Relaxed structures from a DFT study of H on O's site in a stack of amorphous SiO2 between Mo(110) electrodes with 1.8 more O per nm²

They can include metastable forms and reference structures, such as a clean host or a free molecule. Learned potentials proposed many of the starting structures, and made any amorphous part.

A periodic cell (HMo80O87Si42), relaxed in r2SCAN:
210
Lattice="10.3305 0 0 -0.961 10.8722 0 0.6395 -0.0669 28.3016" pbc="T T T"
Mo 8.033 3.087 0.042
Mo 5.156 6.423 0.036
Mo 7.417 8.541 0.042
Mo -0.417 10.676 0.041
Mo 8.194 0.45 0.125
Mo 2.994 1.7 0.086
Mo 5.358 3.753 0.053
Mo 2.808 4.272 0.051
Mo 7.773 5.858 0.103
Mo 2.478 7.176 0.058
Mo -0.067 7.757 0.081
Mo 2.136 9.839 0.149
Mo 9.407 1.364 2.206
Mo 6.762 2.079 2.23
Mo 4.175 2.705 2.239
Mo 1.492 3.404 2.22
Mo 9.177 4.085 2.223
Mo 6.551 4.764 2.226
Mo 3.913 5.444 2.189
Mo 8.947 6.786 2.202
Mo 6.267 7.489 2.191
Mo 3.666 8.144 2.223
Mo 1.025 8.846 2.24
Mo 8.71 9.496 2.175
Mo 6.054 10.228 2.192
Mo 3.46 10.847 2.169
Mo 1.708 0.701 2.26
Mo 1.256 6.106 2.252
Mo 8.226 0.346 4.428
Mo 5.585 1.019 4.444
Mo 2.943 1.687 4.446
Mo 8.003 3.057 4.441
Mo 5.099 6.464 4.444
Mo -0.188 7.82 4.447
Mo 7.509 8.5 4.434
Mo 4.862 9.171 4.445
Mo 2.226 9.844 4.45
Mo 0.28 2.413 4.467
Mo 5.334 3.752 4.474
Mo 2.711 4.403 4.469
Mo 0.059 5.108 4.478
Mo 7.739 5.775 4.457
Mo 2.48 7.115 4.463
Mo -0.428 10.564 4.456
Mo 4.383 0.003 6.646
Mo 1.708 0.683 6.649
Mo 1.023 8.837 6.634
Mo 9.432 1.362 6.711
Mo 6.775 2.033 6.673
Mo 4.122 2.699 6.719
Mo 1.496 3.385 6.689
Mo 9.182 4.103 6.722
Mo 6.518 4.719 6.659
Mo 1.247 6.109 6.713
Mo 8.928 6.81 6.687
Mo 6.313 7.481 6.661
Mo 3.665 8.131 6.697
Mo 8.701 9.535 6.685
Mo 6.067 10.169 6.657
Mo 3.891 5.405 6.766
Mo 2.225 9.908 8.749
Mo 8.245 0.378 8.845
Mo 5.713 0.921 8.769
Mo 2.953 1.706 8.85
Mo 7.894 3.125 8.828
Mo 0.083 5.002 8.839
Mo 5.194 6.426 8.764
Mo -0.211 7.86 8.82
Mo 4.86 9.213 8.828
Mo 0.231 2.389 8.861
Mo 2.642 4.415 8.95
Mo 7.732 5.82 8.868
Mo 2.487 7.31 8.947
Mo 7.403 8.557 8.936
Mo -0.35 10.434 8.893
Mo 5.381 3.919 9.402
H 6.407 2.388 9.889
O 3.618 2.988 10.137
O 9.811 0.75 10.331
O 9.388 6.294 10.273
O 4.149 7.152 10.466
Si 1.127 8.842 10.797
O 7.034 8.438 10.852
Si 4.343 5.605 11.066
O 2.738 5.192 11.334
Si 6.359 4.234 11.857
Si 9.78 6.575 11.865
O 0.651 7.669 11.859
O 1.641 9.96 11.88
Si 9.685 0.688 11.979
O 8.044 4.54 12.095
O 0.232 5.226 12.394
O 5.326 5.459 12.385
Si 7.571 8.628 12.352
O 8.323 10.075 12.448
O 8.699 1.869 12.46
O 0.796 1.002 12.567
Si 1.796 4.815 12.609
O 8.562 7.342 12.653
O 1.989 3.251 12.953
O 3.961 9.96 12.995
O 6.533 3.122 13.129
Si 8.181 3.249 13.153
Si 2.375 10.191 13.285
O 6.354 8.737 13.422
Si 1.706 1.798 13.612
O 3.002 0.841 13.807
O 2.376 5.666 13.835
Si 5.061 9.442 14.075
O 1.925 9.124 14.443
O 9.077 3.522 14.501
O 5.412 10.789 14.906
O 0.911 2.055 15.01
O 4.334 8.365 15.045
Si 2.302 5.394 15.423
O 5.317 2.419 15.454
Si 10.29 3.248 15.599
Si 2.81 8.383 15.601
O 0.929 4.564 15.782
O 3.641 4.561 15.813
Si 6.194 1.126 15.934
O 2.293 6.9 16.028
O 7.693 1.572 16.304
Si 4.85 3.665 16.39
O 6.211 4.504 16.772
O 2.754 9.301 16.931
O 9.716 2.788 17.072
O 5.51 0.664 17.329
O 5.185 6.838 17.328
Si 8.659 1.633 17.586
O 0.324 9.84 17.703
O 9.375 0.208 17.831
O 4.28 3.022 17.768
Si 6.352 5.746 17.802
O 7.907 6.204 18.018
Si 1.876 10.03 18.054
O 3.115 0.74 18.251
Si 4.518 1.522 18.296
Si 9.358 10.063 18.634
Si 4.422 6.67 18.788
O 8.68 8.601 18.802
O 2.859 6.217 18.885
O 7.8 1.849 18.977
O 0.148 6.62 19.076
Si 8.879 7.017 19.076
O 5.544 5.53 19.246
O 4.659 8.061 19.535
O 2.203 9.367 19.47
O 5.239 1.587 19.741
Si 1.55 6.296 19.882
Si 6.772 1.154 20.055
O 5.834 10.395 20.062
O 9.779 10.701 20.076
O 8.307 6.71 20.551
O 1.366 4.902 20.691
Si 5.17 9.054 20.685
O 1.931 7.382 21.027
Si 2.299 8.961 21.015
O 7.125 1.638 21.55
O 6.334 8.316 21.523
O 3.803 9.316 21.552
Si -0.22 10.526 21.66
Si 7.339 7.063 21.776
O 1.161 9.711 21.867
Si 1.258 4.356 22.205
O 6.488 5.774 22.185
O 10.26 3.418 22.342
O 8.805 9.779 22.267
O 0.981 1.029 22.471
O 2.515 3.372 22.603
Si 7.41 1.539 23.122
O 8.223 7.429 23.084
O 4.892 4.176 23.236
Si 10.348 2.066 23.251
O 1.236 5.576 23.281
O 8.968 1.237 23.399
Si 5.767 5.474 23.584
Si 8.387 8.947 23.585
O 7.222 2.988 23.775
Si 3.562 3.511 23.829
O 6.478 0.465 23.898
O 4.834 6.685 24.072
O 7.056 9.351 24.414
O 9.674 9.05 24.569
O 3.99 2.226 24.724
O 0.487 2.546 24.733
O 4.354 9.094 24.737
O 6.822 5.235 24.817
Si 1.771 5.632 24.832
O 2.954 4.537 24.916
Si 5.662 10.06 24.894
O 2.452 7.116 25.077
Si 7.24 3.724 25.193
Si 4.04 7.559 25.167
O 0.484 5.065 25.714
O 8.659 3.558 25.972
O 6.07 3.075 26.136
Si 10.377 3.442 26.059
Si 9.791 8.972 26.147
Si 4.509 2.349 26.298
O 5.726 10.44 26.476
O 4.621 7.392 26.715
O 9.306 7.551 26.822
O 0.934 9.263 26.782
O 8.836 10.057 26.944
O 2.5 5.534 27.227
Mo 6.184 0.842 28.229
Mo 5.525 9.072 28.155
Mo 0.912 2.368 28.294
Mo 0.798 5.055 28.276

A periodic cell (Mo80O88Si42), relaxed in r2SCAN:
210
Lattice="10.3305 0 0 -0.961 10.8722 0 0.6395 -0.0669 28.3016" pbc="T T T"
Mo 0.271 2.446 0.003
Mo 5.155 6.442 0.041
Mo -0.421 10.688 0.049
Mo 8.187 0.465 0.127
Mo 2.986 1.716 0.097
Mo 8.029 3.098 0.053
Mo 5.355 3.768 0.06
Mo 2.81 4.288 0.057
Mo 7.776 5.876 0.1
Mo 2.484 7.191 0.064
Mo -0.055 7.781 0.085
Mo 7.42 8.552 0.055
Mo 2.141 9.857 0.164
Mo 9.405 1.377 2.22
Mo 6.761 2.095 2.241
Mo 1.488 3.416 2.227
Mo 9.175 4.1 2.231
Mo 6.548 4.778 2.231
Mo 3.91 5.457 2.199
Mo 8.944 6.8 2.204
Mo 6.268 7.504 2.193
Mo 3.667 8.162 2.234
Mo 1.021 8.863 2.245
Mo 8.71 9.515 2.183
Mo 6.051 10.245 2.196
Mo 3.459 10.865 2.18
Mo 1.71 0.716 2.271
Mo 4.172 2.72 2.252
Mo 1.253 6.12 2.256
Mo 8.227 0.374 4.442
Mo 5.097 6.475 4.447
Mo -0.186 7.839 4.449
Mo 7.505 8.521 4.434
Mo 4.865 9.189 4.444
Mo 5.589 1.046 4.467
Mo 2.939 1.709 4.464
Mo 0.284 2.427 4.476
Mo 7.999 3.077 4.455
Mo 5.34 3.762 4.485
Mo 2.709 4.426 4.471
Mo 0.058 5.123 4.48
Mo 7.739 5.794 4.455
Mo 2.479 7.135 4.467
Mo 2.23 9.867 4.46
Mo -0.423 10.582 4.47
Mo 4.392 0.019 6.642
Mo 1.04 8.863 6.642
Mo 1.691 0.717 6.69
Mo 9.403 1.378 6.724
Mo 6.759 2.065 6.739
Mo 4.111 2.727 6.739
Mo 1.474 3.4 6.701
Mo 9.159 4.115 6.726
Mo 6.518 4.761 6.671
Mo 1.241 6.133 6.714
Mo 8.927 6.836 6.68
Mo 6.315 7.502 6.651
Mo 3.669 8.14 6.692
Mo 8.708 9.546 6.692
Mo 6.068 10.193 6.666
Mo 3.889 5.432 6.756
Mo 8.278 0.444 8.843
Mo 0.024 5.122 8.83
Mo 5.177 6.451 8.774
Mo -0.208 7.881 8.844
Mo 4.871 9.249 8.781
Mo 2.223 9.891 8.758
Mo 5.676 0.981 8.857
Mo 3.042 1.652 8.887
Mo 0.27 2.494 8.937
Mo 7.922 3.15 8.886
Mo 7.691 5.86 8.852
Mo 7.408 8.558 8.938
Mo -0.361 10.434 8.874
Mo 2.528 4.447 8.96
Mo 2.502 7.288 8.969
Mo 5.406 3.835 9.232
O 4.593 2.091 10.103
O 1.892 2.8 10.067
O 9.867 0.712 10.338
O 9.359 6.325 10.289
O 4.118 6.986 10.504
Si 1.182 8.743 10.828
O 7.048 8.417 10.854
Si 4.323 5.401 11
O 2.724 5.032 11.329
Si 6.443 4.095 11.742
Si 9.775 6.533 11.887
O 0.648 7.627 11.915
O 1.694 9.906 11.861
Si 9.751 0.623 11.984
O 8.094 4.484 12.082
O 5.337 5.237 12.288
O 0.229 5.168 12.369
Si 7.581 8.587 12.358
O 8.818 1.837 12.462
O 8.344 10.025 12.451
O 0.862 0.885 12.596
Si 1.782 4.734 12.619
O 8.554 7.292 12.674
O 6.597 2.983 13.02
O 1.965 3.192 13.043
O 3.986 9.918 12.997
Si 8.232 3.19 13.136
Si 2.402 10.145 13.284
O 6.369 8.694 13.431
Si 1.716 1.719 13.657
O 3.034 0.785 13.841
O 2.364 5.633 13.813
Si 5.082 9.409 14.083
O 1.94 9.07 14.431
O 9.087 3.48 14.51
O 5.447 10.765 14.893
O 0.891 1.961 15.043
O 4.35 8.344 15.062
O 5.365 2.409 15.425
Si 2.316 5.35 15.4
Si 10.301 3.193 15.607
Si 2.819 8.341 15.599
O 0.959 4.498 15.771
O 3.671 4.537 15.774
Si 6.218 1.104 15.915
O 2.307 6.853 16.015
O 7.712 1.541 16.312
Si 4.876 3.645 16.363
O 6.227 4.491 16.767
O 2.742 9.251 16.934
O 9.721 2.768 17.09
O 5.507 0.637 17.296
O 5.188 6.82 17.329
Si 8.665 1.613 17.602
O 4.29 2.996 17.731
O 0.32 9.8 17.719
Si 6.355 5.728 17.802
O 9.379 0.189 17.854
O 7.907 6.19 18.026
Si 1.874 10.005 18.049
O 3.108 0.721 18.204
Si 4.514 1.496 18.26
Si 9.36 10.042 18.653
Si 4.425 6.653 18.788
O 8.674 8.584 18.829
O 2.861 6.205 18.883
O 7.793 1.834 18.984
O 0.148 6.603 19.073
Si 8.88 6.998 19.086
O 5.543 5.508 19.244
O 4.663 8.043 19.538
O 2.224 9.385 19.48
O 5.224 1.559 19.712
Si 1.552 6.284 19.878
Si 6.755 1.142 20.053
O 5.83 10.384 20.07
O 9.791 10.687 20.089
O 8.316 6.681 20.563
O 1.374 4.892 20.691
Si 5.174 9.038 20.687
O 1.926 7.379 21.016
Si 2.305 8.955 21.019
O 6.347 8.306 21.518
O 7.079 1.641 21.552
O 3.81 9.293 21.562
Si -0.211 10.515 21.673
Si 7.343 7.05 21.78
O 1.171 9.703 21.879
Si 1.262 4.348 22.206
O 6.481 5.768 22.188
O 10.264 3.411 22.339
O 8.811 9.766 22.273
O 0.985 1.018 22.486
O 2.517 3.366 22.613
Si 7.397 1.54 23.119
O 8.218 7.419 23.093
O 4.892 4.172 23.25
Si 10.342 2.059 23.25
O 1.238 5.573 23.277
O 8.958 1.232 23.369
Si 5.765 5.474 23.59
Si 8.381 8.94 23.59
O 7.227 2.986 23.785
Si 3.561 3.509 23.841
O 6.473 0.468 23.906
O 4.832 6.686 24.076
O 7.05 9.35 24.416
O 9.665 9.045 24.579
O 3.988 2.229 24.741
O 0.465 2.54 24.738
O 4.35 9.097 24.743
O 6.824 5.239 24.819
Si 1.768 5.634 24.829
O 2.95 4.539 24.923
Si 5.658 10.063 24.901
O 2.448 7.118 25.076
Si 7.242 3.728 25.198
Si 4.036 7.561 25.169
O 0.481 5.068 25.71
O 8.656 3.567 25.986
O 6.071 3.086 26.144
Si 10.375 3.447 26.063
Si 9.78 8.977 26.156
Si 4.511 2.365 26.312
O 5.725 10.445 26.483
O 4.614 7.395 26.718
O 9.299 7.555 26.836
O 0.922 9.271 26.787
O 8.827 10.066 26.951
O 2.494 5.548 27.236
Mo 6.176 0.861 28.239
Mo 5.52 9.089 28.163
Mo 0.796 5.067 28.291
